Relaxed structures from a DFT study of the etch step (*O)2Si(OH)2 + H2O(g) + H2O(g) → (*O)Si(OH)3 + *OH + H2O(g) (H2O breaking the Si-O back bond, with a second H2O as the proton's relay; once the site has reacted with 1 H2O) on amorphous SiO2 with 4.1 OH per nm²

They can include metastable forms, forms that only their symmetry keeps from distorting, and reference structures, such as a clean host or a free molecule. Many lattices were held, and may come from another functional. Learned potentials proposed many of the starting structures, and made any amorphous part.

A slab (16 H, 62 O and 29 Si atoms), relaxed in r2SCAN+rVV10 with the first 34 atoms held:
107
Lattice="12.0481 0 0 -0.1842 12.0409 0 0 0 27.5" pbc="T T F"
H 6.5 8.5 6
H 1.4 2.37 6.22
H 5.89 4.25 6.19
H 11.44 11.55 6.24
O 0.27 11.59 6.62
O 0.77 2.23 6.93
O 8.16 3.64 7.09
H 10.63 4.23 7.21
Si 6.61 3.96 7.44
Si 6.57 8.68 7.45
Si 0.77 0.76 7.65
O 7.19 10.18 7.74
H 2.94 4.14 7.88
Si 9.44 3.98 8.03
O 7.55 7.55 8.09
O 5.08 8.57 8.09
O 2.24 0.4 8.21
O 5.94 2.67 8.15
O 6.49 5.18 8.48
O 9.14 0.08 8.7
O 11.7 0.87 8.78
O 9.07 5.37 8.81
O 9.7 2.68 8.95
O 3.88 10.75 8.88
Si 7.65 6.18 8.97
Si 7.95 10.88 9
Si 10.2 1.18 9.3
Si 4.28 9.27 9.31
Si 3.33 0.06 9.35
O 8.81 9.66 9.65
O 2.97 8.44 9.83
O 6.86 11.43 10.1
O 5.33 9.28 10.56
O 2.31 11.82 10.69
Si 2.981 4.282 9.337
O 2.876 5.87 9.523
O 4.462 1.173 9.659
Si 5.348 2.527 9.663
O 4.376 3.771 9.974
O 1.806 3.523 10.159
O 7.316 6.451 10.523
Si 2.886 7.036 10.609
O 6.501 2.614 10.808
O 10.293 1.047 10.903
Si 9.191 9.466 11.217
O 11.665 3.209 11.441
O 1.515 6.977 11.45
O 4.236 6.983 11.516
O 10.665 10.01 11.538
Si 1.218 3.278 11.653
O 9.063 7.925 11.694
Si 7.08 11.457 11.717
O 8.994 3.149 11.774
Si 10.402 2.331 11.9
Si 5.018 8.37 11.888
Si 7.559 2.418 12.016
Si 7.691 7.063 11.966
O 7.897 0.841 12.103
O 8.15 10.32 12.092
Si 1.994 0.253 12.153
O 1.859 1.886 12.241
H 10.802 6.737 12.225
O 6.458 7.993 12.503
O 0.364 11.664 12.468
O 1.493 4.584 12.617
O 11.326 5.993 12.556
Si 0.896 6.111 12.672
O 5.832 11.25 12.727
O 3.974 9.175 12.809
Si 11.334 10.564 12.902
O 7.984 5.946 13.071
O 2.81 11.608 13.232
O 10.716 1.84 13.394
O 7.052 2.79 13.513
O -0.117 9.238 13.613
Si 3.363 10.219 13.879
O 10.286 11.284 13.937
O 1.27 6.961 14.013
H 10.39 5.532 14.218
Si 5.941 11.228 14.386
Si 10.289 0.778 14.531
Si 0.934 8.45 14.571
Si 8.336 6.199 14.664
O 2.227 9.412 14.692
H 7.358 9.465 14.701
Si 7.326 1.869 14.837
O 8.354 7.831 14.798
O 6.214 0.706 14.925
O 8.757 1.121 14.901
O 7.211 10.405 14.915
O 4.534 10.621 14.907
O 9.775 5.51 14.969
H 8.932 8.244 15.469
H 9.888 10.098 15.461
O 7.21 5.635 15.657
O 11.23 0.962 15.815
H 7.149 4.674 15.799
O 0.288 8.289 16.041
O 7.169 2.912 16.078
O 9.935 9.496 16.224
H 11.576 0.192 16.299
H 7.508 2.637 16.934
Si 11.374 9.244 16.938
O -0.008 10.735 17.099
H 0.908 10.788 17.386
H 11.123 7.611 18.44
O 11.163 8.568 18.385

A slab (16 H, 62 O and 29 Si atoms), relaxed in r2SCAN+rVV10 with the first 34 atoms held:
107
Lattice="12.0481 0 0 -0.1842 12.0409 0 0 0 27.5" pbc="T T F"
H 6.5 8.5 6
H 1.4 2.37 6.22
H 5.89 4.25 6.19
H 11.44 11.55 6.24
O 0.27 11.59 6.62
O 0.77 2.23 6.93
O 8.16 3.64 7.09
H 10.63 4.23 7.21
Si 6.61 3.96 7.44
Si 6.57 8.68 7.45
Si 0.77 0.76 7.65
O 7.19 10.18 7.74
H 2.94 4.14 7.88
Si 9.44 3.98 8.03
O 7.55 7.55 8.09
O 5.08 8.57 8.09
O 2.24 0.4 8.21
O 5.94 2.67 8.15
O 6.49 5.18 8.48
O 9.14 0.08 8.7
O 11.7 0.87 8.78
O 9.07 5.37 8.81
O 9.7 2.68 8.95
O 3.88 10.75 8.88
Si 7.65 6.18 8.97
Si 7.95 10.88 9
Si 10.2 1.18 9.3
Si 4.28 9.27 9.31
Si 3.33 0.06 9.35
O 8.81 9.66 9.65
O 2.97 8.44 9.83
O 6.86 11.43 10.1
O 5.33 9.28 10.56
O 2.31 11.82 10.69
Si 2.974 4.286 9.342
O 2.866 5.872 9.539
O 4.464 1.172 9.656
Si 5.343 2.529 9.662
O 4.374 3.773 9.972
O 1.806 3.521 10.168
O 7.308 6.463 10.516
Si 2.879 7.041 10.625
O 6.495 2.611 10.813
O 10.293 1.05 10.905
Si 9.194 9.467 11.217
O 11.658 3.214 11.446
O 1.522 6.984 11.482
O 4.24 6.987 11.519
O 10.668 9.991 11.536
Si 1.211 3.283 11.663
O 9.049 7.936 11.718
Si 7.074 11.477 11.704
O 8.99 3.156 11.765
Si 10.398 2.334 11.904
Si 5.021 8.372 11.893
Si 7.561 2.426 12.015
Si 7.686 7.061 11.959
O 7.909 0.847 12.106
O 8.123 10.312 12.097
Si 1.989 0.243 12.158
O 1.83 1.877 12.242
H 10.785 6.749 12.348
O 11.313 5.96 12.534
O 6.462 7.984 12.519
O 0.383 11.611 12.494
O 1.482 4.589 12.627
Si 0.879 6.121 12.7
O 5.806 11.298 12.689
O 4.002 9.196 12.811
Si 11.319 10.534 12.924
O 8.002 5.917 13.026
O 2.845 11.635 13.218
O 10.689 1.865 13.412
O 7.06 2.795 13.518
O 11.86 9.214 13.677
O 10.204 11.304 13.826
Si 3.348 10.228 13.871
O 1.203 6.97 14.044
H 7.667 9.99 14.035
H 10.334 4.923 14.099
Si 5.887 11.275 14.34
Si 10.258 0.745 14.495
Si 8.435 5.901 14.6
O 2.2 9.427 14.628
Si 0.899 8.468 14.65
Si 7.32 1.867 14.84
O 9.645 4.834 14.774
O 7.181 10.389 14.773
O 6.178 0.731 14.921
O 8.733 1.092 14.916
O 4.525 10.635 14.902
O 8.844 7.427 15.006
O 7.216 5.509 15.588
O 11.239 0.867 15.77
H 7.078 4.561 15.784
H 8.503 10.159 15.999
O 7.15 2.885 16.101
O 0.481 8.406 16.182
H 11.327 0.092 16.333
O 9.218 9.67 16.443
Si 8.933 8.085 16.515
H 11.734 7.973 16.551
H 7.53 2.615 16.941
H 7.094 6.968 16.958
O 10.277 7.496 17.263
O 7.597 7.7 17.345
H 10.196 6.651 17.709

A slab (16 H, 62 O and 29 Si atoms), relaxed in r2SCAN+rVV10 with the first 34 atoms held:
107
Lattice="12.0481 0 0 -0.1842 12.0409 0 0 0 27.5" pbc="T T F"
H 6.5 8.5 6
H 1.4 2.37 6.22
H 5.89 4.25 6.19
H 11.44 11.55 6.24
O 0.27 11.59 6.62
O 0.77 2.23 6.93
O 8.16 3.64 7.09
H 10.63 4.23 7.21
Si 6.61 3.96 7.44
Si 6.57 8.68 7.45
Si 0.77 0.76 7.65
O 7.19 10.18 7.74
H 2.94 4.14 7.88
Si 9.44 3.98 8.03
O 7.55 7.55 8.09
O 5.08 8.57 8.09
O 2.24 0.4 8.21
O 5.94 2.67 8.15
O 6.49 5.18 8.48
O 9.14 0.08 8.7
O 11.7 0.87 8.78
O 9.07 5.37 8.81
O 9.7 2.68 8.95
O 3.88 10.75 8.88
Si 7.65 6.18 8.97
Si 7.95 10.88 9
Si 10.2 1.18 9.3
Si 4.28 9.27 9.31
Si 3.33 0.06 9.35
O 8.81 9.66 9.65
O 2.97 8.44 9.83
O 6.86 11.43 10.1
O 5.33 9.28 10.56
O 2.31 11.82 10.69
Si 2.976 4.291 9.338
O 2.875 5.876 9.538
O 4.46 1.174 9.658
Si 5.339 2.53 9.656
O 4.371 3.775 9.971
O 1.805 3.528 10.159
O 7.304 6.462 10.515
Si 2.882 7.043 10.625
O 6.494 2.623 10.796
O 10.293 1.049 10.905
Si 9.199 9.471 11.215
O 11.657 3.221 11.417
O 1.52 6.991 11.472
O 4.235 6.996 11.53
O 10.683 9.98 11.526
Si 1.208 3.289 11.649
O 8.99 3.168 11.731
O 9.056 7.935 11.706
Si 7.088 11.469 11.718
Si 10.394 2.349 11.881
Si 5.031 8.375 11.899
Si 7.56 2.44 11.991
Si 7.699 7.06 11.954
Si 1.98 0.253 12.149
O 7.894 0.862 12.1
O 8.153 10.329 12.087
O 1.832 1.887 12.234
H 10.762 6.747 12.316
O 11.298 5.958 12.48
O 6.465 7.962 12.525
O 0.367 11.638 12.474
O 1.467 4.594 12.618
Si 0.857 6.124 12.673
O 5.849 11.275 12.743
O 4.02 9.199 12.835
Si 11.307 10.56 12.906
O 8.044 5.9 12.999
O 2.817 11.625 13.216
O 10.689 1.916 13.4
O 7.06 2.843 13.486
O 11.857 9.262 13.694
O 10.195 11.357 13.787
Si 3.334 10.229 13.876
H 10.375 4.642 13.987
O 1.164 6.975 14.023
Si 5.866 11.307 14.394
Si 10.245 0.789 14.467
Si 8.605 5.811 14.524
O 9.666 4.596 14.643
Si 0.88 8.47 14.634
O 2.198 9.408 14.643
Si 7.31 1.919 14.81
O 6.15 0.802 14.876
O 8.716 1.123 14.887
O 9.252 7.269 14.879
O 4.481 10.676 14.923
O 7.095 10.436 14.986
H 6.884 9.661 15.543
H 8.925 10.248 15.474
O 7.41 5.592 15.6
O 11.21 0.886 15.76
H 7.171 4.665 15.799
O 9.529 9.722 16.027
O 7.17 2.939 16.078
Si 9.054 8.191 16.205
O 0.448 8.364 16.173
H 11.343 0.071 16.253
H 7.042 7.345 16.48
H 11.74 7.843 16.482
O 7.462 8.213 16.604
H 7.722 2.74 16.84
O 10.033 7.497 17.321
H 10.082 7.923 18.181

A slab (16 H, 62 O and 29 Si atoms), relaxed in r2SCAN+rVV10 with the first 34 atoms held:
107
Lattice="12.0481 0 0 -0.1842 12.0409 0 0 0 27.5" pbc="T T F"
H 6.5 8.5 6
H 1.4 2.37 6.22
H 5.89 4.25 6.19
H 11.44 11.55 6.24
O 0.27 11.59 6.62
O 0.77 2.23 6.93
O 8.16 3.64 7.09
H 10.63 4.23 7.21
Si 6.61 3.96 7.44
Si 6.57 8.68 7.45
Si 0.77 0.76 7.65
O 7.19 10.18 7.74
H 2.94 4.14 7.88
Si 9.44 3.98 8.03
O 7.55 7.55 8.09
O 5.08 8.57 8.09
O 2.24 0.4 8.21
O 5.94 2.67 8.15
O 6.49 5.18 8.48
O 9.14 0.08 8.7
O 11.7 0.87 8.78
O 9.07 5.37 8.81
O 9.7 2.68 8.95
O 3.88 10.75 8.88
Si 7.65 6.18 8.97
Si 7.95 10.88 9
Si 10.2 1.18 9.3
Si 4.28 9.27 9.31
Si 3.33 0.06 9.35
O 8.81 9.66 9.65
O 2.97 8.44 9.83
O 6.86 11.43 10.1
O 5.33 9.28 10.56
O 2.31 11.82 10.69
Si 2.972 4.29 9.339
O 2.863 5.874 9.543
O 4.459 1.175 9.657
Si 5.337 2.532 9.656
O 4.37 3.777 9.97
O 1.804 3.524 10.162
O 7.298 6.465 10.511
Si 2.885 7.044 10.627
O 6.491 2.625 10.798
O 10.292 1.05 10.906
Si 9.198 9.467 11.216
O 11.653 3.225 11.421
O 1.53 7 11.487
O 4.242 6.992 11.524
O 10.682 9.974 11.534
O 8.987 3.167 11.732
Si 1.204 3.289 11.653
O 9.052 7.928 11.705
Si 7.088 11.466 11.717
Si 10.392 2.349 11.883
Si 5.031 8.374 11.897
Si 7.558 2.439 11.993
Si 7.691 7.058 11.952
O 7.89 0.861 12.101
O 8.155 10.328 12.086
Si 1.979 0.25 12.151
O 1.824 1.884 12.237
H 10.768 6.758 12.299
O 11.301 5.966 12.463
O 6.464 7.965 12.526
O 0.371 11.627 12.483
O 1.463 4.596 12.621
Si 0.858 6.129 12.68
O 5.851 11.266 12.742
O 4.016 9.197 12.825
Si 11.303 10.556 12.917
O 8.014 5.883 12.991
O 2.826 11.63 13.214
O 10.686 1.914 13.401
O 7.061 2.842 13.49
O 11.836 9.257 13.714
O 10.189 11.358 13.793
H 10.412 4.744 13.932
Si 3.334 10.228 13.869
O 1.144 6.974 14.038
Si 5.871 11.286 14.393
Si 10.241 0.793 14.473
Si 8.607 5.83 14.504
O 9.73 4.67 14.616
Si 0.872 8.475 14.65
O 2.192 9.407 14.622
Si 7.299 1.907 14.806
O 9.19 7.318 14.83
O 6.148 0.782 14.879
O 8.71 1.123 14.888
O 4.484 10.659 14.92
O 7.106 10.42 14.975
H 9.03 10.233 15.422
O 7.469 5.573 15.632
H 6.908 9.672 15.57
O 11.207 0.894 15.763
H 7.231 4.642 15.82
O 9.575 9.712 16.033
O 7.135 2.937 16.065
Si 9.06 8.199 16.199
O 0.485 8.388 16.197
H 11.32 0.093 16.283
H 7.038 7.368 16.489
H 11.724 8 16.564
O 7.479 8.22 16.637
H 7.394 2.605 16.929
O 10.081 7.577 17.321
H 9.996 6.645 17.536

A slab (16 H, 62 O and 29 Si atoms), relaxed in r2SCAN+rVV10 with the first 34 atoms held:
107
Lattice="12.0481 0 0 -0.1842 12.0409 0 0 0 27.5" pbc="T T F"
H 6.5 8.5 6
H 1.4 2.37 6.22
H 5.89 4.25 6.19
H 11.44 11.55 6.24
O 0.27 11.59 6.62
O 0.77 2.23 6.93
O 8.16 3.64 7.09
H 10.63 4.23 7.21
Si 6.61 3.96 7.44
Si 6.57 8.68 7.45
Si 0.77 0.76 7.65
O 7.19 10.18 7.74
H 2.94 4.14 7.88
Si 9.44 3.98 8.03
O 7.55 7.55 8.09
O 5.08 8.57 8.09
O 2.24 0.4 8.21
O 5.94 2.67 8.15
O 6.49 5.18 8.48
O 9.14 0.08 8.7
O 11.7 0.87 8.78
O 9.07 5.37 8.81
O 9.7 2.68 8.95
O 3.88 10.75 8.88
Si 7.65 6.18 8.97
Si 7.95 10.88 9
Si 10.2 1.18 9.3
Si 4.28 9.27 9.31
Si 3.33 0.06 9.35
O 8.81 9.66 9.65
O 2.97 8.44 9.83
O 6.86 11.43 10.1
O 5.33 9.28 10.56
O 2.31 11.82 10.69
Si 2.982 4.282 9.336
O 2.885 5.87 9.52
O 4.462 1.172 9.659
Si 5.348 2.526 9.662
O 4.376 3.769 9.975
O 1.807 3.524 10.157
O 7.311 6.455 10.52
Si 2.887 7.034 10.607
O 6.504 2.614 10.804
O 10.293 1.048 10.902
Si 9.193 9.468 11.217
O 11.665 3.212 11.437
O 1.513 6.969 11.44
O 4.235 6.984 11.517
O 10.665 10.011 11.548
Si 1.218 3.277 11.651
O 9.062 7.927 11.691
Si 7.082 11.458 11.716
O 8.993 3.149 11.776
Si 10.402 2.333 11.899
Si 5.019 8.37 11.89
Si 7.558 2.42 12.015
Si 7.691 7.066 11.963
O 7.896 0.842 12.103
O 8.151 10.322 12.093
Si 1.995 0.251 12.154
O 1.857 1.884 12.239
H 10.806 6.738 12.262
O 6.46 7.997 12.507
O 0.37 11.655 12.477
O 1.499 4.581 12.615
O 11.334 5.989 12.572
Si 0.905 6.108 12.672
O 5.835 11.248 12.73
O 3.973 9.175 12.812
Si 11.334 10.561 12.914
O 7.985 5.946 13.061
O 2.818 11.612 13.233
O 10.721 1.84 13.39
O 7.04 2.792 13.508
O -0.113 9.231 13.62
Si 3.368 10.222 13.88
O 10.293 11.29 13.947
O 1.3 6.965 14.003
H 10.381 5.413 14.216
Si 5.945 11.234 14.387
Si 10.287 0.785 14.532
Si 0.944 8.443 14.57
Si 8.355 6.156 14.654
O 2.227 9.425 14.702
H 7.38 9.485 14.673
Si 7.324 1.879 14.836
O 8.469 7.787 14.795
O 6.214 0.711 14.926
O 8.753 1.132 14.891
O 9.741 5.364 14.943
O 7.219 10.412 14.92
O 4.54 10.621 14.909
H 8.983 8.163 15.53
O 7.197 5.648 15.643
H 9.839 10.121 15.594
O 11.189 0.975 15.841
H 7.113 4.692 15.796
O 0.298 8.262 16.038
O 7.173 2.916 16.082
H 11.661 0.215 16.226
O 9.964 9.534 16.357
O 0.162 10.779 16.843
H 7.645 2.7 16.89
Si 11.474 9.304 16.921
H 1.124 10.783 16.87
O 11.401 8.673 18.402
H 10.774 9.047 19.024

A slab (16 H, 62 O and 29 Si atoms), relaxed in r2SCAN+rVV10 with the first 34 atoms held:
107
Lattice="12.0481 0 0 -0.1842 12.0409 0 0 0 27.5" pbc="T T F"
H 6.5 8.5 6
H 1.4 2.37 6.22
H 5.89 4.25 6.19
H 11.44 11.55 6.24
O 0.27 11.59 6.62
O 0.77 2.23 6.93
O 8.16 3.64 7.09
H 10.63 4.23 7.21
Si 6.61 3.96 7.44
Si 6.57 8.68 7.45
Si 0.77 0.76 7.65
O 7.19 10.18 7.74
H 2.94 4.14 7.88
Si 9.44 3.98 8.03
O 7.55 7.55 8.09
O 5.08 8.57 8.09
O 2.24 0.4 8.21
O 5.94 2.67 8.15
O 6.49 5.18 8.48
O 9.14 0.08 8.7
O 11.7 0.87 8.78
O 9.07 5.37 8.81
O 9.7 2.68 8.95
O 3.88 10.75 8.88
Si 7.65 6.18 8.97
Si 7.95 10.88 9
Si 10.2 1.18 9.3
Si 4.28 9.27 9.31
Si 3.33 0.06 9.35
O 8.81 9.66 9.65
O 2.97 8.44 9.83
O 6.86 11.43 10.1
O 5.33 9.28 10.56
O 2.31 11.82 10.69
Si 2.976 4.286 9.338
O 2.872 5.873 9.528
O 4.461 1.174 9.658
Si 5.342 2.529 9.661
O 4.372 3.774 9.972
O 1.805 3.527 10.165
O 7.314 6.449 10.522
Si 2.887 7.038 10.615
O 6.49 2.619 10.811
O 10.294 1.054 10.905
Si 9.195 9.471 11.215
O 11.67 3.207 11.45
O 1.525 6.984 11.467
O 4.242 6.985 11.515
O 10.673 10.005 11.513
O 8.989 3.167 11.734
Si 1.222 3.281 11.661
O 9.061 7.93 11.696
Si 7.085 11.465 11.714
Si 10.393 2.345 11.896
Si 5.024 8.37 11.892
Si 7.566 2.428 12.002
Si 7.697 7.06 11.96
O 7.903 0.85 12.091
O 8.149 10.324 12.093
Si 1.992 0.254 12.153
O 1.87 1.889 12.245
H 10.803 6.745 12.22
O 11.321 5.986 12.526
O 6.464 7.984 12.512
O 0.358 11.676 12.454
O 1.491 4.59 12.624
Si 0.889 6.116 12.68
O 5.84 11.273 12.733
O 3.99 9.178 12.818
Si 11.324 10.573 12.883
O 8.001 5.944 13.065
O 2.803 11.598 13.231
O 10.648 1.892 13.413
O 7.089 2.799 13.511
O -0.115 9.255 13.595
O 10.244 11.315 13.844
Si 3.348 10.208 13.885
O 1.228 6.965 14.028
H 10.397 5.52 14.193
Si 5.904 11.267 14.388
Si 10.278 0.763 14.508
Si 0.901 8.463 14.582
Si 8.352 6.191 14.659
O 2.222 9.392 14.693
Si 7.336 1.869 14.831
H 7.682 8.387 14.832
O 6.174 0.75 14.915
O 8.717 1.02 14.895
O 8.468 7.817 14.88
O 7.101 10.321 14.942
O 4.524 10.625 14.91
O 9.795 5.525 14.954
H 7.999 10.672 14.991
O 7.206 5.643 15.636
O 11.227 0.944 15.782
H 7.135 4.683 15.78
H 9.461 8.795 15.883
O 0.243 8.316 16.041
O 7.236 2.916 16.071
H 11.529 0.161 16.283
O 9.909 9.511 16.383
H 7.618 2.656 16.913
Si 11.368 9.258 17.006
O -0.069 10.781 17.114
H 0.706 10.899 17.669
O 11.422 8.618 18.496
H 11.529 7.667 18.566

A slab (16 H, 62 O and 29 Si atoms), relaxed in r2SCAN+rVV10 with the first 34 atoms held:
107
Lattice="12.0481 0 0 -0.1842 12.0409 0 0 0 27.5" pbc="T T F"
H 6.5 8.5 6
H 1.4 2.37 6.22
H 5.89 4.25 6.19
H 11.44 11.55 6.24
O 0.27 11.59 6.62
O 0.77 2.23 6.93
O 8.16 3.64 7.09
H 10.63 4.23 7.21
Si 6.61 3.96 7.44
Si 6.57 8.68 7.45
Si 0.77 0.76 7.65
O 7.19 10.18 7.74
H 2.94 4.14 7.88
Si 9.44 3.98 8.03
O 7.55 7.55 8.09
O 5.08 8.57 8.09
O 2.24 0.4 8.21
O 5.94 2.67 8.15
O 6.49 5.18 8.48
O 9.14 0.08 8.7
O 11.7 0.87 8.78
O 9.07 5.37 8.81
O 9.7 2.68 8.95
O 3.88 10.75 8.88
Si 7.65 6.18 8.97
Si 7.95 10.88 9
Si 10.2 1.18 9.3
Si 4.28 9.27 9.31
Si 3.33 0.06 9.35
O 8.81 9.66 9.65
O 2.97 8.44 9.83
O 6.86 11.43 10.1
O 5.33 9.28 10.56
O 2.31 11.82 10.69
Si 2.979 4.282 9.34
O 2.875 5.87 9.533
O 4.464 1.171 9.655
Si 5.349 2.526 9.665
O 4.378 3.771 9.973
O 1.808 3.521 10.163
O 7.311 6.454 10.522
Si 2.887 7.038 10.617
O 6.499 2.605 10.813
O 10.298 1.05 10.903
Si 9.186 9.471 11.219
O 11.659 3.214 11.436
O 1.53 6.989 11.472
O 4.244 6.987 11.517
O 10.658 9.995 11.54
Si 1.211 3.279 11.656
O 9.047 7.937 11.716
Si 7.071 11.487 11.704
O 8.99 3.16 11.758
Si 10.396 2.337 11.899
Si 5.021 8.372 11.893
Si 7.563 2.422 12.024
Si 7.688 7.061 11.962
O 7.927 0.845 12.085
O 8.104 10.303 12.101
Si 1.981 0.245 12.154
O 1.839 1.879 12.239
H 10.793 6.758 12.265
O 11.312 5.967 12.468
O 6.459 7.979 12.523
O 0.365 11.633 12.474
O 1.478 4.589 12.618
Si 0.874 6.118 12.674
O 5.801 11.324 12.692
O 4.005 9.19 12.823
Si 11.307 10.558 12.921
O 8.015 5.939 13.051
O 2.815 11.611 13.223
O 10.694 1.877 13.406
O 7.056 2.786 13.515
O 11.871 9.243 13.673
O 10.192 11.322 13.819
H 10.412 4.923 13.929
Si 3.338 10.217 13.882
O 1.175 6.965 14.026
H 7.626 10.019 13.99
Si 5.871 11.307 14.345
Si 10.234 0.77 14.489
Si 8.587 5.916 14.576
Si 0.886 8.461 14.634
O 9.779 4.838 14.66
O 2.207 9.395 14.657
O 7.137 10.353 14.762
O 6.172 0.741 14.948
O 8.702 1.077 14.877
Si 7.302 1.91 14.894
O 4.514 10.643 14.907
O 9.036 7.451 14.952
O 7.437 5.454 15.634
O 11.229 0.892 15.754
H 8.62 10.315 15.847
H 7.24 3.801 16.071
O 7.147 2.834 16.181
H 7.131 6.145 16.243
O 0.422 8.366 16.162
O 9.293 9.79 16.316
H 11.218 0.176 16.395
Si 8.954 8.215 16.392
H 11.71 7.849 16.47
H 6.794 8.578 16.862
O 7.469 7.914 17.035
O 10.078 7.467 17.309
H 10.139 7.71 18.236
